Relaxed crystal structures

Bi6Zn2Ru8O27 (C2), relaxed in r2SCAN:
{"group": "C2", "cell": {"a": 10.271, "b": 10.166, "c": 10.261, "beta": 90.21}, "sites": [["Bi", "4c", 0.1292, 0.0015, 0.8751], ["Bi", "4c", 0.1441, 0.5, 0.3993], ["Bi", "4c", 0.1297, 0.2455, 0.1409], ["Zn", "4c", 0.0823, 0.7747, 0.6513], ["Ru", "4c", 0.1241, 0.502, 0.8723], ["Ru", "4c", 0.1214, 0.2481, 0.6299], ["Ru", "4c", 0.1258, 0.7482, 0.1228], ["Ru", "4c", 0.1258, -0.0055, 0.3715], ["O", "2a", 0, 0.1281, 0], ["O", "2a", 0, 0.4407, 0], ["O", "2a", 0, 0.8267, 0], ["O", "2b", 0, 0.3194, 0.5], ["O", "2b", 0, 0.8765, 0.5], ["O", "4c", 0.0006, 0.1206, 0.711], ["O", "4c", -0.0125, 0.6392, 0.2123], ["O", "4c", 0.045, 0.3707, 0.7529], ["O", "4c", 0.0508, 0.8792, 0.2426], ["O", "4c", 0.1884, 0.1088, 0.514], ["O", "4c", 0.2053, 0.6242, 0.9976], ["O", "4c", 0.241, 0.0795, 0.2494], ["O", "4c", 0.2372, 0.3815, 0.5571], ["O", "4c", 0.2402, 0.8699, 0.7135], ["O", "4c", 0.2494, 0.662, 0.248], ["O", "4c", 0.2471, 0.3722, 0.9472]]}

BiCo2O6 (P-31m), relaxed in HSE06:
{"group": "P-31m", "cell": {"a": 4.842, "c": 8.904}, "sites": [["Bi", "2e", 0, 0, 0.2612], ["Co", "2c", "1/3", "2/3", 0], ["Co", "2d", "1/3", "2/3", 0.5], ["O", "6k", 0.3594, 0, 0.8882], ["O", "6k", 0.3654, 0, 0.3824]]}

BiCo2O6 (P42/mnm), relaxed in HSE06:
{"group": "P4_2/mnm", "cell": {"a": 4.562, "c": 9.058}, "sites": [["Bi", "2a", 0, 0, 0], ["Co", "4e", 0, 0, 0.3332], ["O", "4f", 0.3244, 0.3244, 0], ["O", "8j", 0.3004, 0.3004, 0.321]]}
